Relaxed structures: Fd-3m C(100) on C2/c BiVO4(11-1)

10 cells of C(100) on 2 of BiVO4(11-1), with [011] along [101]; the film is strained by +1.7% and +0.5% in the plane and −0.2% along its normal. The learned potential PET-MAD placed the film on the substrate, for up to three pairs of terminations. DFT then relaxed up to 6 Å on each side of the interface, with the rest of the substrate held and the rest of the film rigid, and the same atoms of each slab alone.

The interface (Bi16C160H20O64V16), relaxed in r2SCAN+rVV10:
276
Lattice="5.1177 0 0 -0.0016 12.6431 0 0 0 48" pbc="T T F"
O 0.85 4.453 7.15
O 3.408 10.774 7.15
Bi 5.084 0.012 7.371
Bi 2.524 6.333 7.371
O 4.489 2.168 7.553
O 1.929 8.49 7.553
O 1.833 1.114 8.008
O 4.391 7.436 8.008
V 5.01 3.641 8.219
V 2.45 9.962 8.219
O 3.582 4.681 8.506
O 1.023 11.002 8.506
O 1.437 6.241 9.221
O 3.995 12.562 9.221
V 2.586 0.969 9.508
V 0.026 7.29 9.508
O 0.704 3.413 9.764
O 3.262 9.735 9.764
O 3.255 2.368 10.277
O 0.695 8.69 10.277
O 1.401 0.374 10.54
O 3.959 6.695 10.54
Bi 2.519 4.568 10.61
Bi 5.077 10.89 10.61
Bi 5.099 2.014 11.842
Bi 2.539 8.335 11.842
O 1.248 6.221 11.98
O 3.806 12.543 11.98
O 4.398 4.277 12.194
O 1.838 10.598 12.194
O 1.839 3.327 12.613
O 4.397 9.649 12.613
V 0.003 5.631 12.992
V 2.561 11.953 12.992
O 1.292 0.441 13.271
O 3.85 6.762 13.271
O 3.833 1.874 13.873
O 1.273 8.196 13.873
V 2.562 3.005 14.152
V 0.002 9.327 14.152
O 0.726 5.309 14.53
O 3.284 11.631 14.53
O 3.285 4.359 14.95
O 0.725 10.681 14.95
O 1.291 2.45 15.177
O 3.849 8.772 15.177
Bi 0.003 0.347 15.327
Bi 2.561 6.668 15.327
Bi 0.002 4.034 16.491
Bi 2.56 10.355 16.491
O 3.832 1.93 16.641
O 1.272 8.252 16.641
O 1.838 0.021 16.868
O 4.396 6.343 16.868
O 1.837 5.393 17.288
O 4.395 11.714 17.288
V 2.561 1.375 17.666
V 0.001 7.697 17.666
O 1.29 2.506 17.945
O 3.848 8.828 17.945
O 3.831 3.94 18.547
O 1.271 10.261 18.547
V 2.56 5.071 18.826
V 0 11.393 18.826
O 3.284 1.054 19.204
O 0.724 7.375 19.204
O 3.24 6.389 19.635
O 0.686 0.05 19.751
O 3.867 10.779 19.816
Bi 0.037 2.509 19.925
O 1.317 4.461 19.881
Bi 2.629 8.801 19.942
Bi 0.133 6.147 21.221
O 3.965 3.942 21.347
O 1.457 10.333 21.315
O 4.392 8.48 21.399
Bi 2.373 12.371 21.414
O 1.75 2.197 21.706
V 5.107 9.841 22.199
V 2.573 3.575 22.337
O 1.843 7.408 22.306
O 3.974 11.105 22.484
O 1.475 4.916 22.678
O 4.127 5.98 23.235
O 1.407 12.009 23.421
O 4.645 1.228 23.728
V 2.606 6.74 23.695
O 0.445 9.308 23.689
O 3.146 3.327 23.869
Bi 2.478 10.324 24.331
O 3.143 7.977 24.596
V 0.314 0.284 24.729
Bi 5.002 4.512 24.677
O 1.978 5.78 25.232
O 4.674 11.239 25.283
O 1.804 1.019 25.41
C 2.543 5.887 26.527
C 4.209 5.854 26.535
C 2.525 0.848 26.586
C 4.244 0.801 26.556
C 2.539 10.958 26.593
C 4.204 11.008 26.595
C 4.103 3.345 26.738
C 0.126 8.426 26.712
C 1.522 8.426 26.723
C 2.694 3.353 26.796
C 4.667 7.13 27.334
C 2.204 2.087 27.434
C 4.571 2.056 27.393
C 2.18 4.635 27.399
C 4.537 4.643 27.44
C 2.091 7.143 27.364
C 2.095 9.71 27.393
C 4.673 9.709 27.367
C 2.176 12.219 27.403
C 4.537 12.233 27.45
C 0.82 2.098 28.218
C 0.806 4.616 28.224
C 0.805 12.232 28.241
C 0.817 7.051 28.298
C 3.377 7.219 28.275
C 3.381 9.621 28.294
C 0.819 9.783 28.319
C 3.393 2.068 28.437
C 3.368 4.66 28.43
C 3.359 12.215 28.41
C 0.814 3.359 29.146
C 0.818 0.844 29.157
C 0.815 5.857 29.194
C 3.368 5.925 29.226
C 0.814 8.417 29.185
C 3.385 8.418 29.199
C 3.367 10.931 29.218
C 0.814 10.986 29.2
C 3.37 0.823 29.278
C 3.377 3.366 29.266
C 2.086 0.835 30.105
C 4.663 0.835 30.103
C 2.086 3.362 30.096
C 4.664 3.364 30.098
C 2.09 5.897 30.098
C 4.655 5.895 30.096
C 2.094 8.42 30.081
C 4.66 8.419 30.086
C 2.091 10.95 30.097
C 4.652 10.952 30.093
C 2.096 2.1 30.983
C 4.655 2.1 30.983
C 2.096 4.629 30.983
C 4.654 4.629 30.983
C 2.095 7.158 30.983
C 4.654 7.158 30.983
C 2.095 9.686 30.983
C 4.654 9.686 30.983
C 2.095 12.215 30.983
C 4.654 12.215 30.983
C 0.817 2.1 31.871
C 3.376 2.1 31.871
C 0.816 4.629 31.871
C 3.375 4.629 31.871
C 0.816 7.158 31.871
C 3.375 7.158 31.871
C 0.816 9.686 31.871
C 3.374 9.686 31.871
C 0.815 12.215 31.871
C 3.374 12.215 31.871
C 0.817 0.836 32.759
C 3.376 0.836 32.759
C 0.816 3.365 32.759
C 3.375 3.365 32.759
C 0.816 5.893 32.759
C 3.375 5.893 32.759
C 0.816 8.422 32.759
C 3.375 8.422 32.759
C 0.815 10.95 32.759
C 3.374 10.95 32.759
C 2.096 0.836 33.647
C 4.655 0.836 33.647
C 2.096 3.365 33.647
C 4.655 3.365 33.647
C 2.095 5.893 33.647
C 4.654 5.893 33.647
C 2.095 8.422 33.647
C 4.654 8.422 33.647
C 2.095 10.95 33.647
C 4.654 10.95 33.647
C 2.096 2.1 34.534
C 4.655 2.1 34.534
C 2.096 4.629 34.534
C 4.654 4.629 34.534
C 2.095 7.158 34.534
C 4.654 7.158 34.534
C 2.095 9.686 34.534
C 4.654 9.686 34.534
C 2.095 12.215 34.534
C 4.654 12.215 34.534
C 0.817 2.1 35.422
C 3.376 2.1 35.422
C 0.816 4.629 35.422
C 3.375 4.629 35.422
C 0.816 7.158 35.422
C 3.375 7.158 35.422
C 0.816 9.686 35.422
C 3.374 9.686 35.422
C 0.815 12.215 35.422
C 3.374 12.215 35.422
C 0.817 0.836 36.306
C 3.376 0.836 36.306
C 0.817 3.365 36.306
C 3.375 3.365 36.306
C 0.816 5.893 36.306
C 3.375 5.893 36.306
C 0.816 8.422 36.306
C 3.375 8.422 36.306
C 0.816 10.951 36.306
C 3.374 10.951 36.306
C 2.097 0.836 37.191
C 4.656 0.836 37.191
C 2.097 3.365 37.191
C 4.655 3.365 37.191
C 2.096 5.894 37.191
C 4.655 5.894 37.191
C 2.096 8.422 37.191
C 4.655 8.422 37.191
C 2.096 10.951 37.191
C 4.654 10.951 37.191
C 2.095 2.101 38.072
C 4.654 2.101 38.072
C 2.094 4.63 38.072
C 4.653 4.63 38.072
C 2.094 7.158 38.072
C 4.653 7.158 38.072
C 2.094 9.687 38.072
C 4.652 9.687 38.072
C 2.093 12.215 38.072
C 4.652 12.215 38.072
C 0.811 2.101 38.97
C 3.37 2.101 38.97
C 0.811 4.63 38.97
C 3.37 4.63 38.97
C 0.811 7.158 38.97
C 3.37 7.158 38.97
C 0.811 9.687 38.97
C 3.369 9.687 38.97
C 0.81 12.216 38.97
C 3.369 12.216 38.97
C 0.966 0.837 39.804
C 3.525 0.837 39.804
C 0.966 3.365 39.804
C 3.525 3.365 39.804
C 0.965 5.894 39.804
C 3.524 5.894 39.804
C 0.965 8.423 39.804
C 3.524 8.423 39.804
C 0.965 10.951 39.804
C 3.524 10.951 39.804
H 1.969 0.834 40.072
H 4.528 0.834 40.072
H 1.969 3.363 40.072
H 4.528 3.363 40.072
H 1.969 5.891 40.072
H 4.527 5.891 40.072
H 1.968 8.42 40.072
H 4.527 8.42 40.072
H 1.968 10.948 40.072
H 4.527 10.948 40.072
H 0.546 0.837 40.81
H 3.105 0.837 40.81
H 0.546 3.366 40.81
H 3.105 3.366 40.81
H 0.545 5.895 40.81
H 3.104 5.895 40.81
H 0.545 8.423 40.81
H 3.104 8.423 40.81
H 0.545 10.952 40.81
H 3.104 10.952 40.81

The strained slab of Fd-3m C(100) alone (C160H20), relaxed in r2SCAN+rVV10:
180
Lattice="5.1177 0 0 -0.0016 12.6431 0 0 0 28" pbc="T T F"
C 2.838 5.997 6.948
C 4.221 5.998 6.948
C 0.275 8.502 6.947
C 1.666 8.502 6.947
C 2.843 0.913 6.95
C 4.219 0.913 6.95
C 2.843 3.45 6.95
C 4.219 3.45 6.95
C 2.836 11.007 6.951
C 4.219 11.007 6.95
C 2.354 2.181 7.62
C 4.707 2.181 7.619
C 2.353 4.718 7.619
C 4.707 4.719 7.619
C 2.247 7.242 7.611
C 4.811 7.243 7.611
C 2.248 9.761 7.612
C 4.81 9.762 7.611
C 2.353 12.288 7.62
C 4.705 12.287 7.62
C 0.972 2.183 8.415
C 0.971 4.701 8.427
C 0.97 12.306 8.428
C 0.97 7.135 8.542
C 0.969 9.867 8.542
C 3.529 7.336 8.564
C 3.529 9.669 8.565
C 3.531 2.18 8.685
C 3.53 4.721 8.676
C 3.529 12.282 8.678
C 0.972 0.926 9.361
C 0.971 3.44 9.363
C 0.971 5.935 9.424
C 0.971 8.501 9.423
C 0.971 11.069 9.421
C 3.53 0.91 9.516
C 3.53 3.45 9.515
C 3.53 6.003 9.47
C 3.53 8.502 9.485
C 3.53 11.001 9.474
C 2.239 0.916 10.333
C 4.822 0.916 10.333
C 2.239 3.445 10.334
C 4.821 3.445 10.334
C 2.248 5.973 10.335
C 4.811 5.973 10.335
C 2.241 8.502 10.338
C 4.818 8.503 10.338
C 2.246 11.032 10.335
C 4.814 11.032 10.335
C 2.251 2.181 11.223
C 4.81 2.181 11.223
C 2.251 4.709 11.223
C 4.81 4.709 11.223
C 2.251 7.238 11.223
C 4.81 7.238 11.223
C 2.25 9.767 11.223
C 4.809 9.767 11.223
C 2.25 12.295 11.223
C 4.809 12.295 11.223
C 0.972 2.181 12.11
C 3.531 2.181 12.11
C 0.972 4.709 12.11
C 3.53 4.709 12.11
C 0.971 7.238 12.11
C 3.53 7.238 12.11
C 0.971 9.767 12.11
C 3.53 9.767 12.11
C 0.971 12.295 12.11
C 3.529 12.295 12.11
C 0.972 0.917 12.998
C 3.531 0.917 12.998
C 0.972 3.445 12.998
C 3.531 3.445 12.998
C 0.971 5.974 12.998
C 3.53 5.974 12.998
C 0.971 8.502 12.998
C 3.53 8.502 12.998
C 0.971 11.031 12.998
C 3.53 11.031 12.998
C 2.251 0.917 13.886
C 4.81 0.917 13.886
C 2.251 3.445 13.886
C 4.81 3.445 13.886
C 2.251 5.974 13.886
C 4.81 5.974 13.886
C 2.251 8.502 13.886
C 4.809 8.502 13.886
C 2.25 11.031 13.886
C 4.809 11.031 13.886
C 2.251 2.181 14.774
C 4.81 2.181 14.774
C 2.251 4.709 14.774
C 4.81 4.709 14.774
C 2.251 7.238 14.774
C 4.81 7.238 14.774
C 2.25 9.767 14.774
C 4.809 9.767 14.774
C 2.25 12.295 14.774
C 4.809 12.295 14.774
C 0.972 2.181 15.662
C 3.531 2.181 15.662
C 0.972 4.709 15.662
C 3.53 4.709 15.662
C 0.971 7.238 15.662
C 3.53 7.238 15.662
C 0.971 9.767 15.662
C 3.53 9.767 15.662
C 0.971 12.295 15.662
C 3.529 12.295 15.662
C 0.972 0.917 16.545
C 3.531 0.917 16.545
C 0.972 3.445 16.545
C 3.531 3.445 16.545
C 0.972 5.974 16.545
C 3.53 5.974 16.545
C 0.971 8.502 16.545
C 3.53 8.502 16.545
C 0.971 11.031 16.545
C 3.53 11.031 16.545
C 2.252 0.917 17.431
C 4.811 0.917 17.431
C 2.252 3.446 17.431
C 4.811 3.446 17.431
C 2.252 5.974 17.431
C 4.811 5.974 17.431
C 2.251 8.503 17.431
C 4.81 8.503 17.431
C 2.251 11.031 17.431
C 4.81 11.031 17.431
C 2.25 2.181 18.312
C 4.809 2.181 18.312
C 2.25 4.71 18.312
C 4.809 4.71 18.312
C 2.249 7.239 18.312
C 4.808 7.239 18.312
C 2.249 9.767 18.312
C 4.808 9.767 18.312
C 2.249 12.296 18.312
C 4.808 12.296 18.312
C 0.967 2.182 19.209
C 3.526 2.182 19.209
C 0.967 4.71 19.209
C 3.525 4.71 19.209
C 0.966 7.239 19.209
C 3.525 7.239 19.209
C 0.966 9.768 19.209
C 3.525 9.768 19.209
C 0.966 12.296 19.209
C 3.524 12.296 19.209
C 1.121 0.917 20.043
C 3.68 0.917 20.043
C 1.121 3.446 20.043
C 3.68 3.446 20.043
C 1.121 5.975 20.043
C 3.68 5.975 20.043
C 1.12 8.503 20.043
C 3.679 8.503 20.043
C 1.12 11.032 20.043
C 3.679 11.032 20.043
H 2.125 0.914 20.312
H 4.684 0.914 20.312
H 2.124 3.443 20.312
H 4.683 3.443 20.312
H 2.124 5.972 20.312
H 4.683 5.972 20.312
H 2.124 8.5 20.312
H 4.683 8.5 20.312
H 2.123 11.029 20.312
H 4.682 11.029 20.312
H 0.701 0.918 21.049
H 3.26 0.918 21.049
H 0.701 3.446 21.049
H 3.26 3.446 21.049
H 0.701 5.975 21.049
H 3.26 5.975 21.049
H 0.701 8.504 21.049
H 3.259 8.504 21.049
H 0.7 11.032 21.049
H 3.259 11.032 21.049
